Relaxed point defects in YRuO3 (Pnma)

Each is one defect in a periodic cell, named by the atoms that it adds and removes. Nearby atoms may have rearranged, and its site needn't be the most stable one. Unless it was free, the lattice is the bulk crystal's, which may come from another functional.

One interstitial Cu atom (CuO48Ru16Y16, net moment 1 μB), relaxed in r2SCAN with the lattice free:
81
Lattice="0.0044 -0.0036 -10.3592 -5.9397 -7.5179 -5.1805 -11.8656 -0.0148 -20.7148" pbc="T T T"
O -15.191 -5.665 -32.967
Y -14.35 -5.668 -30.889
O -15.977 -7.068 -30.147
O -12.973 -4.239 -29.413
Ru -14.887 -7.511 -28.487
Ru -14.817 -3.786 -28.501
Y -12.322 -1.896 -28.314
O -15.192 -5.641 -27.814
O -10.743 -0.448 -27.564
O -13.684 -3.335 -26.854
O -12.221 -5.665 -26.592
Ru -11.86 -3.791 -25.903
Y -14.343 -5.691 -25.74
O -11.498 -1.9 -25.228
O -15.937 -7.116 -24.966
O -12.981 -7.127 -24.209
O -12.954 -4.289 -24.249
O -8.656 -1.896 -23.977
Y -11.384 -5.706 -23.471
Ru -14.84 -7.527 -23.294
Ru -14.749 -3.86 -23.335
Ru -8.954 -3.797 -23.313
Y -12.325 -1.86 -23.128
O -10.775 -3.344 -22.384
O -10.755 -0.437 -22.36
O -13.697 -3.342 -21.662
O -7.833 -3.338 -21.614
O -7.829 -0.448 -21.61
O -12.236 -5.658 -21.399
Y -9.425 -1.9 -20.827
Ru -11.878 -3.784 -20.722
Ru -5.937 -0.028 -20.714
Y -8.427 -5.634 -20.548
O -11.536 -1.897 -20.041
O -10.011 -7.065 -19.88
O -10.02 -4.192 -19.793
O -13.01 -7.108 -19.048
O -7.05 -4.187 -19.035
O -8.548 -1.886 -18.784
Y -11.364 -5.697 -18.315
Ru -8.812 -7.449 -18.158
Ru -8.904 -3.768 -18.113
Y -6.427 -1.883 -17.962
O -9.248 -5.617 -17.443
O -10.746 -3.331 -17.199
O -4.82 -0.438 -17.242
O -7.773 -3.314 -16.442
O -7.8 -0.439 -16.432
O -6.284 -5.634 -16.204
Y -9.394 -1.896 -15.728
Ru -5.928 -7.506 -15.517
Ru -5.929 -3.772 -15.529
Ru -5.941 -0.009 -15.547
Y -8.419 -5.663 -15.383
O -5.596 -1.89 -14.846
O -10.015 -7.114 -14.647
O -10.034 -4.24 -14.62
O -7.042 -7.07 -13.859
O -7.071 -4.196 -13.865
Cu -4.315 -1.873 -13.368
Y -5.453 -5.627 -13.121
Ru -8.889 -7.512 -12.967
Y -6.693 -1.889 -12.664
O -9.261 -5.656 -12.277
O -4.828 -3.344 -12.026
O -4.836 -0.397 -12.042
O -1.806 -0.439 -11.244
O -6.295 -5.627 -11.037
Y -3.406 -1.865 -10.495
Ru -5.929 -7.505 -10.361
Ru -5.944 -3.755 -10.347
O -5.561 -1.891 -9.68
O -4.079 -4.185 -9.456
O -7.004 -7.055 -8.684
O -2.581 -1.886 -8.444
Y -5.454 -5.595 -7.924
O -4.819 -3.326 -6.859
O -1.805 -0.435 -6.137
Y -3.402 -1.856 -5.52
O -4.069 -4.258 -4.279
O -2.428 -1.918 -3.441
